Relaxed structures from a DFT study of these cases:
- the reaction Zr* + NH3(g) → Zr(NH3)* at a top Zr atom (originally bonded to already come out onto the surface, 6.4 Å from its site, and has 6 F) on fluorinated monoclinic ZrO2(-111), with 18.0 F per nm²
- the reaction Zr(NH3)* + 4 F* → Zr vacancy + ZrF4(NH3)(g) at a top Zr atom (originally bonded to already come out onto the surface, 6.4 Å from its site, and has 6 F) on fluorinated monoclinic ZrO2(-111), with 18.0 F per nm²
- the reaction Zr* + 4 F* → Zr vacancy + ZrF4(g) at a top Zr atom (originally bonded to already come out onto the surface, 6.4 Å from its site, and has 6 F) on fluorinated monoclinic ZrO2(-111), with 18.0 F per nm²
- the reaction Zr* + 4 F* + NH3(g) → Zr vacancy + ZrF4(NH3)(g) at a top Zr atom (originally bonded to already come out onto the surface, 6.4 Å from its site, and has 6 F) on fluorinated monoclinic ZrO2(-111), with 18.0 F per nm²
- a top Zr atom (originally bonded to already come out onto the surface, 6.4 Å from its site, and has 6 F) carrying 1 NH3 on fluorinated monoclinic ZrO2(-111), with 18.0 F per nm²

They can include metastable forms and reference structures, such as a clean host or a free molecule. Learned potentials proposed many of the starting structures, and made any amorphous part.

A slab (F48H3NO48Zr36), relaxed in r2SCAN+rVV10 with the first 48 atoms held:
136
Lattice="11.9703 0 0 -4.9808 11.1149 0 0 0 30" pbc="T T F"
F 9.416 1.998 6.005
F 3.769 5.708 6.004
F -1.879 9.416 6
F 6.556 1.361 6.582
F 0.907 5.067 6.582
F 7.224 8.771 6.582
F 2.499 2.951 6.812
F 8.819 6.657 6.812
F 3.168 10.36 6.813
F -0.054 2.424 6.918
F 6.268 6.127 6.92
F 0.618 9.832 6.919
F 1.662 0.015 7.116
F 7.983 3.722 7.116
F 2.332 7.427 7.116
F 10.669 0.321 7.457
F 5.018 4.027 7.457
F -0.633 7.733 7.457
Zr 9.733 2.516 7.792
Zr 4.082 6.221 7.793
Zr -1.568 9.925 7.79
O 4.276 0.652 7.855
O -1.375 4.358 7.854
O 4.945 8.062 7.856
Zr 6.382 0.217 8.083
Zr 0.73 3.923 8.081
Zr 7.05 7.628 8.082
Zr 3.832 2.529 8.253
Zr -1.818 6.235 8.253
Zr 4.502 9.94 8.254
F 8.421 0.907 8.529
F 2.77 4.612 8.528
F -2.88 8.319 8.529
Zr 0.496 0.382 8.725
Zr 6.815 4.087 8.724
Zr 1.165 7.793 8.724
F 1.828 2.098 8.913
F 8.149 5.802 8.914
F 2.499 9.507 8.915
O 5.924 2.207 8.965
O 0.273 5.912 8.964
O 6.593 9.617 8.966
O -0.662 2.122 9.224
O 5.658 5.827 9.225
O 0.008 9.533 9.225
O 8.57 3.279 9.473
O 2.92 6.984 9.473
O -2.73 10.69 9.473
O 3.845 2.953 10.197
O -1.799 6.678 10.208
O 4.52 10.398 10.215
O 6.651 0.184 10.499
O 1.034 3.952 10.523
O 7.317 7.681 10.536
O 0.227 0.291 10.842
O 6.532 4.011 10.822
O 0.909 7.697 10.848
Zr 5.593 1.992 11.093
Zr -0.118 5.732 11.156
Zr 6.204 9.45 11.159
O 4.263 0.445 11.315
Zr -0.269 2.369 11.326
O -1.391 4.162 11.252
Zr 6.039 6.075 11.324
O 4.901 7.874 11.318
Zr 0.386 9.766 11.328
Zr 8.598 3.533 11.538
Zr 2.961 7.225 11.529
O -1.59 9.15 11.536
Zr -2.69 10.95 11.536
O 9.772 1.743 11.614
O 4.057 5.42 11.571
Zr 2.783 3.839 11.743
Zr 8.434 0.202 11.805
Zr -2.863 7.592 11.771
O 8.077 5.633 11.995
O 1.779 1.899 12.062
O 2.465 9.313 12.071
O 7.353 1.955 12.18
O 1.642 5.64 12.417
O -3.978 9.389 12.406
O 4.528 2.852 12.679
O -1.13 6.667 12.731
O 5.097 10.324 12.737
O -0.165 2.767 13.408
O 6.042 6.333 13.394
O 0.381 9.932 13.423
O 2.699 0.102 13.632
O 9.141 3.988 13.593
O 3.239 7.35 13.661
O 2.487 3.659 13.919
F 6.61 3.784 13.935
O -3.258 7.401 13.916
F 0.138 0.179 13.961
Zr 7.81 5.524 14.099
Zr 2.164 9.189 14.121
O 3.015 11.082 14.056
Zr 1.554 1.808 14.194
F 0.821 7.475 14.434
F 6.261 8.67 14.367
F 5.753 1.219 14.582
Zr 4.675 3.335 14.588
F -0.087 5.129 14.585
Zr 2.097 5.644 14.64
Zr 5.144 10.77 14.725
O 9.758 1.594 14.832
Zr -1.272 7.082 14.762
Zr -3.729 9.433 14.781
Zr -1.438 3.402 14.924
O 4.15 5.184 14.998
O -1.642 9.023 15.021
Zr 4.938 7.066 15.14
Zr -0.75 10.811 15.081
F 4.016 9.076 15.28
F 3.44 1.863 15.404
F 9.483 5.531 15.511
Zr 7.625 1.471 15.708
F 0.362 2.272 15.781
F 6.689 5.874 15.762
F 1.211 9.94 15.776
F -3.034 11.076 15.86
F 2.851 7.026 16.02
F 5.938 3.006 16.144
F 8.516 3.244 16.134
F 6.576 10.314 16.076
F 1.714 4.696 16.295
F 8.171 8.262 16.288
F 8.926 0.067 16.487
F -0.521 6.85 16.534
F 5.319 7.604 16.912
F -0.656 11.086 16.951
N -0.972 3.997 17.14
H -0.029 4.393 17.161
F 6.922 1.071 17.39
H -1.602 4.687 17.537
H -0.964 3.187 17.752

A slab (F48H3NO48Zr36), relaxed in r2SCAN+rVV10 with the first 48 atoms held:
136
Lattice="11.9703 0 0 -4.9808 11.1149 0 0 0 30" pbc="T T F"
F 9.416 1.998 6.005
F 3.769 5.708 6.004
F -1.879 9.416 6
F 6.556 1.361 6.582
F 0.907 5.067 6.582
F 7.224 8.771 6.582
F 2.499 2.951 6.812
F 8.819 6.657 6.812
F 3.168 10.36 6.813
F -0.054 2.424 6.918
F 6.268 6.127 6.92
F 0.618 9.832 6.919
F 1.662 0.015 7.116
F 7.983 3.722 7.116
F 2.332 7.427 7.116
F 10.669 0.321 7.457
F 5.018 4.027 7.457
F -0.633 7.733 7.457
Zr 9.733 2.516 7.792
Zr 4.082 6.221 7.793
Zr -1.568 9.925 7.79
O 4.276 0.652 7.855
O -1.375 4.358 7.854
O 4.945 8.062 7.856
Zr 6.382 0.217 8.083
Zr 0.73 3.923 8.081
Zr 7.05 7.628 8.082
Zr 3.832 2.529 8.253
Zr -1.818 6.235 8.253
Zr 4.502 9.94 8.254
F 8.421 0.907 8.529
F 2.77 4.612 8.528
F -2.88 8.319 8.529
Zr 0.496 0.382 8.725
Zr 6.815 4.087 8.724
Zr 1.165 7.793 8.724
F 1.828 2.098 8.913
F 8.149 5.802 8.914
F 2.499 9.507 8.915
O 5.924 2.207 8.965
O 0.273 5.912 8.964
O 6.593 9.617 8.966
O -0.662 2.122 9.224
O 5.658 5.827 9.225
O 0.008 9.533 9.225
O 8.57 3.279 9.473
O 2.92 6.984 9.473
O -2.73 10.69 9.473
O 3.848 2.922 10.207
O -1.813 6.665 10.203
O 4.512 10.346 10.23
O 1.006 3.94 10.512
O 7.303 7.683 10.54
O 6.681 0.234 10.568
O 0.222 0.289 10.847
O 6.543 3.975 10.836
O 0.883 7.682 10.833
Zr 5.577 2.003 11.123
Zr -0.128 5.74 11.154
Zr 6.194 9.444 11.195
Zr -0.286 2.358 11.312
O -1.396 4.16 11.291
Zr 6.023 6.067 11.326
Zr 0.394 9.754 11.344
O 4.274 0.451 11.356
O 9.715 1.748 11.438
O 4.905 7.86 11.368
Zr 8.62 3.551 11.537
O 4.032 5.41 11.505
Zr 2.944 7.215 11.519
O -1.598 9.147 11.507
Zr -2.692 10.94 11.539
Zr 2.763 3.854 11.736
Zr 8.478 0.171 11.824
Zr -2.873 7.595 11.762
O 8.057 5.64 11.984
O 1.787 1.903 12.051
O 2.446 9.245 12.053
O 7.339 1.976 12.415
O 1.621 5.631 12.399
O -3.984 9.396 12.413
O 4.529 2.96 12.688
O -1.169 6.657 12.718
O 5.121 10.351 12.794
O -0.213 2.647 13.409
O 5.96 6.168 13.393
O 0.33 9.801 13.415
O 2.682 0.08 13.633
O 9.098 4.024 13.615
O 3.248 7.301 13.651
O 2.464 3.679 13.916
O -3.3 7.387 13.893
O 2.868 10.974 13.878
F 0.098 0.165 14.066
O 9.468 1.639 14.085
F 6.577 3.727 14.066
Zr 7.791 5.546 14.102
Zr 2.123 9.087 14.148
Zr 1.532 1.774 14.166
F 5.518 1.142 14.251
F 0.763 7.38 14.334
F 6.245 8.497 14.292
Zr 4.547 3.335 14.623
F -0.186 5.034 14.576
Zr 7.538 1.808 14.674
Zr 2.039 5.637 14.668
Zr -1.319 7.031 14.761
Zr -3.831 9.378 14.811
Zr 5.013 10.958 14.819
Zr -1.44 3.239 14.981
O -1.723 8.966 15.046
O 4.073 5.176 15.14
Zr 4.892 7.07 15.135
Zr -0.794 10.726 15.073
F 4.003 9.18 15.287
F 3.36 1.854 15.415
F 9.406 5.568 15.569
F 0.69 2.674 15.744
F 6.639 5.873 15.764
F 1.08 9.755 15.768
F 8.542 3.13 15.938
F 2.734 7.202 15.934
F -3.093 11.006 15.884
F 5.918 2.64 16.041
F 6.436 10.11 16.037
F 8.296 0.532 16.126
F 10.694 1.414 16.083
F 8.101 8.178 16.296
F 1.63 4.936 16.4
F -0.49 6.857 16.503
F 4.39 0.073 16.905
F 5.185 7.553 16.936
N -1.061 3.978 17.159
H -0.269 4.622 17.184
H -1.853 4.439 17.593
H -0.811 3.17 17.722

A slab (F48H3NO48Zr36), relaxed in r2SCAN+rVV10 with the first 48 atoms held:
136
Lattice="11.9703 0 0 -4.9808 11.1149 0 0 0 30" pbc="T T F"
F 9.416 1.998 6.005
F 3.769 5.708 6.004
F -1.879 9.416 6
F 6.556 1.361 6.582
F 0.907 5.067 6.582
F 7.224 8.771 6.582
F 2.499 2.951 6.812
F 8.819 6.657 6.812
F 3.168 10.36 6.813
F -0.054 2.424 6.918
F 6.268 6.127 6.92
F 0.618 9.832 6.919
F 1.662 0.015 7.116
F 7.983 3.722 7.116
F 2.332 7.427 7.116
F 10.669 0.321 7.457
F 5.018 4.027 7.457
F -0.633 7.733 7.457
Zr 9.733 2.516 7.792
Zr 4.082 6.221 7.793
Zr -1.568 9.925 7.79
O 4.276 0.652 7.855
O -1.375 4.358 7.854
O 4.945 8.062 7.856
Zr 6.382 0.217 8.083
Zr 0.73 3.923 8.081
Zr 7.05 7.628 8.082
Zr 3.832 2.529 8.253
Zr -1.818 6.235 8.253
Zr 4.502 9.94 8.254
F 8.421 0.907 8.529
F 2.77 4.612 8.528
F -2.88 8.319 8.529
Zr 0.496 0.382 8.725
Zr 6.815 4.087 8.724
Zr 1.165 7.793 8.724
F 1.828 2.098 8.913
F 8.149 5.802 8.914
F 2.499 9.507 8.915
O 5.924 2.207 8.965
O 0.273 5.912 8.964
O 6.593 9.617 8.966
O -0.662 2.122 9.224
O 5.658 5.827 9.225
O 0.008 9.533 9.225
O 8.57 3.279 9.473
O 2.92 6.984 9.473
O -2.73 10.69 9.473
O 3.84 2.911 10.186
O -1.811 6.679 10.195
O 4.502 10.339 10.236
O 6.664 0.169 10.538
O 1.012 3.93 10.5
O 7.273 7.689 10.537
O 0.221 0.286 10.846
O 6.547 4.006 10.803
O 0.894 7.69 10.832
Zr 5.601 1.996 11.102
Zr -0.148 5.732 11.15
O -1.387 4.144 11.25
Zr 6.189 9.454 11.188
Zr -0.267 2.353 11.336
Zr 6.017 6.056 11.307
Zr 0.39 9.756 11.35
O 4.271 0.464 11.366
O 9.761 1.726 11.506
Zr 8.613 3.531 11.52
O 4.008 5.436 11.477
Zr 2.936 7.204 11.507
O 4.901 7.855 11.481
O -1.581 9.164 11.547
Zr -2.686 10.979 11.572
Zr 2.773 3.821 11.695
Zr 8.44 0.193 11.828
Zr -2.859 7.6 11.757
O 8.042 5.661 11.972
O 1.764 1.899 12.105
O 2.462 9.22 12.113
O 7.369 1.972 12.204
O 1.627 5.631 12.372
O -3.967 9.4 12.391
O 4.621 3.081 12.585
O -1.181 6.642 12.698
O 5.07 10.348 12.787
O 5.918 5.961 13.407
O 0.407 9.949 13.432
O -0.192 2.754 13.472
O 9.193 4.115 13.548
O 2.679 0.1 13.71
F 0.086 0.181 13.836
O 2.555 3.64 13.824
O 3.168 7.236 13.884
O -3.282 7.393 13.884
O 2.876 11.013 14.011
F 5.562 1.357 14.093
F 6.779 3.6 14.128
Zr 7.83 5.535 14.07
O 9.341 1.74 14.248
F 0.749 7.369 14.22
F 6.336 8.423 14.21
Zr 2.12 9.123 14.183
Zr 1.462 1.8 14.333
Zr 4.625 3.407 14.522
F -0.154 5.117 14.648
Zr 2.014 5.526 14.56
Zr -3.756 9.501 14.705
Zr 5.061 11.03 14.739
Zr -1.312 7.14 14.768
Zr -1.509 3.371 14.943
O -1.701 9.083 14.889
Zr 4.976 7.044 15.038
Zr -0.637 10.823 15.109
Zr 7.448 1.667 15.168
O 4.015 5.188 15.174
F 4.059 9.134 15.239
F 3.515 1.856 15.392
F 9.442 5.547 15.529
F 1.56 0.225 15.816
F 11.229 1.554 15.757
F 1.188 3.214 15.787
F 6.722 6.016 15.763
F 0.91 9.266 15.789
F 6.416 10.1 15.922
F 5.839 2.893 16.126
F 8.546 3.158 16.113
F 6.213 0.447 16.181
F 8.215 8.354 16.248
F 8.747 0.472 16.347
F 1.777 6.116 16.352
F -0.715 6.961 16.588
F 4.708 7.259 16.895
F -1.094 10.716 16.94
N -1.007 4.021 17.14
H -0.704 4.996 17.189
H -0.254 3.449 17.51
H 10.158 3.929 17.752

A slab (F48H3NO48Zr36), relaxed in r2SCAN+rVV10 with the first 48 atoms held:
136
Lattice="11.9703 0 0 -4.9808 11.1149 0 0 0 30" pbc="T T F"
F 9.416 1.998 6.005
F 3.769 5.708 6.004
F -1.879 9.416 6
F 6.556 1.361 6.582
F 0.907 5.067 6.582
F 7.224 8.771 6.582
F 2.499 2.951 6.812
F 8.819 6.657 6.812
F 3.168 10.36 6.813
F -0.054 2.424 6.918
F 6.268 6.127 6.92
F 0.618 9.832 6.919
F 1.662 0.015 7.116
F 7.983 3.722 7.116
F 2.332 7.427 7.116
F 10.669 0.321 7.457
F 5.018 4.027 7.457
F -0.633 7.733 7.457
Zr 9.733 2.516 7.792
Zr 4.082 6.221 7.793
Zr -1.568 9.925 7.79
O 4.276 0.652 7.855
O -1.375 4.358 7.854
O 4.945 8.062 7.856
Zr 6.382 0.217 8.083
Zr 0.73 3.923 8.081
Zr 7.05 7.628 8.082
Zr 3.832 2.529 8.253
Zr -1.818 6.235 8.253
Zr 4.502 9.94 8.254
F 8.421 0.907 8.529
F 2.77 4.612 8.528
F -2.88 8.319 8.529
Zr 0.496 0.382 8.725
Zr 6.815 4.087 8.724
Zr 1.165 7.793 8.724
F 1.828 2.098 8.913
F 8.149 5.802 8.914
F 2.499 9.507 8.915
O 5.924 2.207 8.965
O 0.273 5.912 8.964
O 6.593 9.617 8.966
O -0.662 2.122 9.224
O 5.658 5.827 9.225
O 0.008 9.533 9.225
O 8.57 3.279 9.473
O 2.92 6.984 9.473
O -2.73 10.69 9.473
O 3.851 2.97 10.192
O -1.803 6.675 10.215
O 4.526 10.369 10.201
O 6.662 0.236 10.507
O 0.997 3.957 10.526
O 7.342 7.657 10.556
O 0.232 0.287 10.839
O 6.543 3.997 10.836
O 0.895 7.703 10.847
Zr 5.563 2.013 11.118
Zr -0.125 5.752 11.188
Zr 6.227 9.435 11.151
O 4.246 0.467 11.28
Zr -0.285 2.369 11.303
O -1.408 4.158 11.331
Zr 6.048 6.084 11.342
O 4.916 7.877 11.313
Zr 0.394 9.778 11.329
O 9.72 1.734 11.536
Zr 8.594 3.525 11.527
Zr 2.96 7.242 11.543
Zr -2.684 10.956 11.529
O 4.083 5.444 11.573
O -1.573 9.158 11.566
Zr 2.774 3.887 11.735
Zr 8.445 0.171 11.759
Zr -2.825 7.57 11.813
O 1.758 1.92 12.033
O 8.107 5.595 12.047
O 2.465 9.311 12.032
O 7.312 1.944 12.356
O 1.683 5.671 12.383
O -3.965 9.38 12.416
O 4.474 2.914 12.67
O -1.196 6.6 12.748
O 5.178 10.364 12.697
O -0.282 2.587 13.395
O 6.102 6.415 13.405
O 0.446 10.111 13.376
O 2.654 0.141 13.64
O 8.922 3.675 13.645
O 3.292 7.466 13.692
O 8.051 0.002 13.913
O 2.413 3.685 13.88
F 6.483 3.835 13.937
O -3.252 7.377 13.991
F 0.828 7.542 13.991
Zr 1.512 1.832 14.137
Zr 7.826 5.534 14.123
Zr 2.159 9.243 14.119
F 0.176 0.081 14.216
F 5.562 1.305 14.365
F -0.003 4.935 14.4
F 6.193 8.797 14.475
Zr 4.501 3.355 14.611
Zr 2.039 5.697 14.747
Zr -3.605 9.385 14.686
Zr 5.099 10.766 14.716
Zr 7.611 2.01 14.776
O -1.549 9.016 14.791
O 4.145 5.246 14.912
Zr -1.092 7.09 14.891
O 9.707 1.577 14.998
Zr -1.416 3.374 14.964
Zr -0.732 10.838 15.097
F -2.274 5.365 15.22
Zr 4.942 7.12 15.15
F 3.292 1.882 15.441
F 3.881 9.246 15.444
F 0.972 9.56 15.743
F 0.336 2.301 15.77
F 6.703 5.903 15.766
F 5.886 2.969 16.045
F 8.467 3.44 16.03
F -2.828 10.847 15.965
F 0.529 6.524 16.069
F 2.934 7.039 16.059
F 7.482 0.843 16.282
F 1.976 4.456 16.263
F 7.912 8.532 16.298
F 6.027 10.625 16.394
F -1.791 7.191 16.686
F 4.612 0.221 16.885
F 5.302 7.622 16.931
N -0.926 4.087 17.135
H 0.072 4.297 17.194
H -1.436 4.916 17.436
H -1.113 3.348 17.808

A slab (F48H3NO48Zr36), relaxed in r2SCAN+rVV10 with the first 48 atoms held:
136
Lattice="11.9703 0 0 -4.9808 11.1149 0 0 0 30" pbc="T T F"
F 9.416 1.998 6.005
F 3.769 5.708 6.004
F -1.879 9.416 6
F 6.556 1.361 6.582
F 0.907 5.067 6.582
F 7.224 8.771 6.582
F 2.499 2.951 6.812
F 8.819 6.657 6.812
F 3.168 10.36 6.813
F -0.054 2.424 6.918
F 6.268 6.127 6.92
F 0.618 9.832 6.919
F 1.662 0.015 7.116
F 7.983 3.722 7.116
F 2.332 7.427 7.116
F 10.669 0.321 7.457
F 5.018 4.027 7.457
F -0.633 7.733 7.457
Zr 9.733 2.516 7.792
Zr 4.082 6.221 7.793
Zr -1.568 9.925 7.79
O 4.276 0.652 7.855
O -1.375 4.358 7.854
O 4.945 8.062 7.856
Zr 6.382 0.217 8.083
Zr 0.73 3.923 8.081
Zr 7.05 7.628 8.082
Zr 3.832 2.529 8.253
Zr -1.818 6.235 8.253
Zr 4.502 9.94 8.254
F 8.421 0.907 8.529
F 2.77 4.612 8.528
F -2.88 8.319 8.529
Zr 0.496 0.382 8.725
Zr 6.815 4.087 8.724
Zr 1.165 7.793 8.724
F 1.828 2.098 8.913
F 8.149 5.802 8.914
F 2.499 9.507 8.915
O 5.924 2.207 8.965
O 0.273 5.912 8.964
O 6.593 9.617 8.966
O -0.662 2.122 9.224
O 5.658 5.827 9.225
O 0.008 9.533 9.225
O 8.57 3.279 9.473
O 2.92 6.984 9.473
O -2.73 10.69 9.473
O 3.838 2.953 10.224
O -1.809 6.642 10.205
O 4.53 10.404 10.177
O 6.664 0.264 10.54
O 7.33 7.626 10.525
O 1.018 3.928 10.571
O 0.226 0.307 10.824
O 6.552 4.005 10.824
O 0.893 7.696 10.847
Zr 6.229 9.415 11.108
Zr 5.532 2.046 11.166
Zr -0.097 5.739 11.171
O 4.248 0.459 11.282
Zr -0.258 2.354 11.307
O -1.394 4.153 11.342
O 4.907 7.865 11.254
Zr 0.383 9.781 11.349
Zr 6.024 6.07 11.351
Zr 8.619 3.564 11.479
Zr 2.959 7.245 11.541
Zr -2.692 10.969 11.539
O 9.751 1.755 11.6
O 4.068 5.428 11.6
O -1.574 9.147 11.58
Zr 8.429 0.17 11.724
Zr -2.856 7.571 11.775
Zr 2.8 3.832 11.859
O 2.446 9.326 12.026
O 1.765 1.874 12.134
O 8.075 5.584 12.098
O -3.989 9.385 12.327
O 7.368 2.025 12.387
O 1.671 5.668 12.41
O 5.125 10.277 12.621
O 4.543 2.894 12.744
O -1.168 6.633 12.691
F -0.127 2.743 13.386
O 6.026 6.453 13.417
O 0.459 10.128 13.412
O 2.701 0.014 13.64
O 3.29 7.508 13.643
F 8.934 3.797 13.652
O 8.083 0.035 13.87
O -3.26 7.468 13.9
O 2.421 3.69 13.986
O 0.16 0.13 14.161
Zr 7.664 5.565 14.203
F 0.785 7.572 14.208
Zr 2.176 9.25 14.152
Zr 1.49 1.671 14.303
O 6.604 3.811 14.446
Zr 5.196 10.86 14.541
Zr 7.8 2.085 14.612
F -0.045 5.227 14.566
F 6.215 8.851 14.596
Zr -3.596 9.502 14.6
O 9.847 1.707 14.71
Zr 1.99 5.695 14.676
Zr -1.269 7.026 14.738
F 5.787 1.351 14.775
Zr 4.599 3.462 14.8
O 4.071 5.366 15.022
O -1.552 9.017 15.016
Zr 4.834 7.227 15.211
Zr -0.689 10.83 15.159
F 3.393 1.794 15.303
F 3.964 9.339 15.398
F 9.355 5.66 15.499
F 6.664 6.262 15.831
F 1.144 9.824 15.796
F 2.633 7.267 15.924
F -2.998 11.113 15.898
F 0.281 2.24 15.977
F 8.664 3.382 16.206
F 8.017 8.714 16.305
F 8.1 1.062 16.363
F 1.73 4.763 16.363
F -0.438 6.895 16.49
F 10.703 0.132 16.567
F 5.099 3.204 16.63
Zr 10.245 2.172 16.736
F 4.397 0.04 17.016
F 4.981 7.628 17.049
H 0.064 4.396 17.149
H -1.447 4.962 17.363
N -0.855 4.151 17.535
H -0.745 4.089 18.545
F 9.881 1.809 18.553

A slab (F48H3NO48Zr36), relaxed in r2SCAN+rVV10 with the first 48 atoms held:
136
Lattice="11.9703 0 0 -4.9808 11.1149 0 0 0 30" pbc="T T F"
F 9.416 1.998 6.005
F 3.769 5.708 6.004
F -1.879 9.416 6
F 6.556 1.361 6.582
F 0.907 5.067 6.582
F 7.224 8.771 6.582
F 2.499 2.951 6.812
F 8.819 6.657 6.812
F 3.168 10.36 6.813
F -0.054 2.424 6.918
F 6.268 6.127 6.92
F 0.618 9.832 6.919
F 1.662 0.015 7.116
F 7.983 3.722 7.116
F 2.332 7.427 7.116
F 10.669 0.321 7.457
F 5.018 4.027 7.457
F -0.633 7.733 7.457
Zr 9.733 2.516 7.792
Zr 4.082 6.221 7.793
Zr -1.568 9.925 7.79
O 4.276 0.652 7.855
O -1.375 4.358 7.854
O 4.945 8.062 7.856
Zr 6.382 0.217 8.083
Zr 0.73 3.923 8.081
Zr 7.05 7.628 8.082
Zr 3.832 2.529 8.253
Zr -1.818 6.235 8.253
Zr 4.502 9.94 8.254
F 8.421 0.907 8.529
F 2.77 4.612 8.528
F -2.88 8.319 8.529
Zr 0.496 0.382 8.725
Zr 6.815 4.087 8.724
Zr 1.165 7.793 8.724
F 1.828 2.098 8.913
F 8.149 5.802 8.914
F 2.499 9.507 8.915
O 5.924 2.207 8.965
O 0.273 5.912 8.964
O 6.593 9.617 8.966
O -0.662 2.122 9.224
O 5.658 5.827 9.225
O 0.008 9.533 9.225
O 8.57 3.279 9.473
O 2.92 6.984 9.473
O -2.73 10.69 9.473
O 3.841 2.95 10.214
O -1.811 6.644 10.205
O 4.525 10.408 10.195
O 6.67 0.238 10.538
O 1.006 3.939 10.555
O 7.337 7.627 10.551
O 0.228 0.309 10.829
O 6.552 4.006 10.82
O 0.899 7.707 10.843
Zr 5.55 2.023 11.141
Zr 6.22 9.434 11.149
Zr -0.12 5.744 11.168
O 4.915 7.869 11.249
O 4.254 0.466 11.301
Zr -0.26 2.356 11.304
Zr 6.038 6.07 11.344
O -1.4 4.142 11.35
Zr 0.4 9.779 11.357
Zr 8.613 3.539 11.487
Zr 2.971 7.264 11.508
Zr -2.688 10.961 11.535
O 9.758 1.746 11.641
O 4.067 5.442 11.567
O -1.562 9.144 11.576
Zr 8.449 0.149 11.786
Zr 2.801 3.852 11.814
Zr -2.846 7.571 11.795
O 1.767 1.901 12.105
O 8.096 5.56 12.103
O 2.474 9.314 12.064
O 7.338 2.001 12.339
O -3.974 9.39 12.342
O 1.677 5.681 12.376
O 4.555 2.972 12.716
O -1.18 6.592 12.7
O 5.13 10.275 12.679
F -0.163 2.734 13.41
O 6.042 6.425 13.4
O 0.51 10.155 13.403
O 2.694 0.011 13.618
O 3.302 7.429 13.617
F 8.816 3.715 13.698
O -3.255 7.447 13.915
O 8.096 0.032 13.985
O 2.451 3.74 13.96
F 0.756 7.607 14.057
O 0.156 0.181 14.181
Zr 7.704 5.564 14.195
Zr 2.188 9.206 14.196
Zr 1.479 1.677 14.252
Zr 2.081 5.781 14.524
F 0.084 5.279 14.623
F 6.277 8.848 14.575
Zr -3.56 9.496 14.62
Zr 7.57 2.04 14.654
Zr 4.578 3.374 14.724
O 6.556 3.897 14.691
Zr 5.238 10.896 14.689
O 5.675 1.468 14.784
F 9.77 1.735 14.81
Zr -1.251 7.015 14.782
O -1.51 9.023 14.924
O 4.093 5.375 15.01
Zr -0.622 10.896 15.074
F 3.344 1.729 15.216
Zr 4.908 7.208 15.167
F 4.015 9.251 15.347
F 9.398 5.542 15.451
F 6.755 6.377 15.812
F 2.465 7.417 15.806
F 1.162 9.865 15.807
F -2.996 11.062 15.919
F 1.072 2.515 16.094
F -3.837 8.647 16.315
F 7.836 1.893 16.531
F 1.822 5.043 16.508
F -0.405 7.023 16.498
F 5.807 10.765 16.517
F 3.912 3.393 16.778
F 4.379 0.066 17
F 4.826 7.37 17.046
Zr 2.026 3.497 17.823
H 3.108 0.839 17.972
H 1.489 0.733 18.104
N 2.288 1.293 18.397
F 0.302 3.521 18.593
F 2.987 4.066 19.343
H 2.374 1.193 19.405
